Relaxed structures: Al0.875Ga0.125As/AlAs0.9375P0.0625 on GaAs(110)

Each layer is strained to the substrate's lattice, and an alloy is one quasirandom cell.

A superlattice of the two layers (Al60As62Ga4P2), relaxed in r2SCAN:
128
Lattice="7.9917 0 0 0 11.302 0 0 0 32.0364" pbc="T T T"
Al 7.991 0 1.006
As 1.998 4.235 0.993
As 5.993 4.236 1.005
Al 3.998 5.656 0.998
Al 7.989 5.656 0.999
As 1.998 9.888 1.006
As 5.994 9.887 0.991
Al 3.997 11.3 1.008
As 0 1.414 3.01
As 3.995 1.415 3.009
Al 1.997 2.831 3.009
Al 5.994 2.828 3.012
As 0 7.063 3.008
As 3.995 7.061 3.006
Al 1.999 8.479 3.009
Al 5.992 8.475 2.999
Al 0.001 0.006 5.016
Ga 3.996 0.001 5.017
As 1.998 4.24 5.015
As 5.994 4.238 5.015
Al 3.997 5.654 5.013
Al 7.99 5.655 5.013
As 1.994 9.887 5.015
As 5.998 9.886 5.007
As 0 1.413 7.02
As 3.996 1.415 7.024
Al 1.997 2.828 7.018
Al 5.994 2.828 7.018
As 0.004 7.062 7.019
As 3.993 7.061 7.02
Al 1.999 8.483 7.021
Ga 5.993 8.48 7.02
Al 0.001 0.002 9.024
Al 3.995 -0.001 9.024
As 1.999 4.237 9.024
As 5.993 4.236 9.025
Al 3.997 5.654 9.026
Al 7.99 5.654 9.026
As 1.997 9.889 9.026
As 5.994 9.89 9.03
As 3.997 1.413 11.028
As 7.991 1.411 11.03
Al 1.997 2.827 11.032
Al 5.994 2.827 11.031
As 0 7.064 11.032
As 3.995 7.063 11.031
Al 1.999 8.479 11.029
Al 5.992 8.476 11.033
Al 0.002 0.006 13.038
Ga 3.996 0.001 13.039
As 1.998 4.24 13.036
As 5.994 4.238 13.034
Al 3.997 5.653 13.035
Al 7.99 5.654 13.034
As 1.994 9.887 13.035
As 5.998 9.887 13.04
As 0.001 1.416 15.04
As 3.995 1.417 15.042
Al 1.998 2.833 15.042
Al 5.994 2.829 15.037
As 0.005 7.061 15.041
As 3.992 7.06 15.042
Al 2 8.483 15.041
Ga 5.993 8.478 15.051
Al 3.997 0 17.039
Al 7.991 0.001 17.04
As 5.994 4.237 17.043
Al 7.987 5.659 17.049
As 1.998 9.889 17.043
As 1.999 4.239 17.054
Al 4.001 5.659 17.05
As 5.994 9.889 17.061
Al 5.994 2.823 19.042
Al 1.998 8.477 19.046
As 4.004 1.397 19.051
As 7.984 1.397 19.052
Al 1.998 2.811 19.052
As 4.005 7.076 19.052
As 7.983 7.076 19.052
Al 5.994 8.513 19.096
As 1.998 4.236 21.043
As 5.994 4.237 21.042
Al 0 5.652 21.043
Al 3.996 5.652 21.043
As 1.998 9.891 21.043
P 5.994 9.89 21.049
Al 4.039 11.265 21.043
Al 7.949 11.265 21.044
As 4.002 1.399 23.033
As 7.985 1.399 23.034
Al 1.998 2.814 23.036
Al 5.994 2.823 23.042
As 4.004 7.075 23.036
As 7.983 7.075 23.036
Al 1.998 8.476 23.039
Al 5.994 8.512 23.002
Al 3.998 0 25.041
Al 7.989 -0.001 25.041
As 1.998 4.237 25.041
As 5.994 4.238 25.042
Al 4.002 5.661 25.041
Al 7.986 5.661 25.041
As 1.998 9.888 25.042
As 5.994 9.886 25.041
As 4.002 1.4 27.049
As 7.985 1.4 27.049
Al 1.998 2.814 27.047
Al 5.994 2.823 27.041
As 4.004 7.075 27.047
As 7.983 7.075 27.047
Al 1.998 8.476 27.044
Al 5.994 8.511 27.081
As 1.998 4.236 29.04
As 5.994 4.237 29.042
Al 0 5.653 29.041
Al 3.996 5.653 29.04
As 1.998 9.891 29.041
P 5.994 9.889 29.034
Al 4.039 11.265 29.039
Al 7.949 11.265 29.039
As 4.003 1.396 31.033
As 7.984 1.396 31.032
Al 1.998 2.809 31.03
Al 5.994 2.822 31.041
As 4.005 7.076 31.032
As 7.982 7.076 31.032
Al 1.998 8.476 31.037
Al 5.994 8.513 30.988
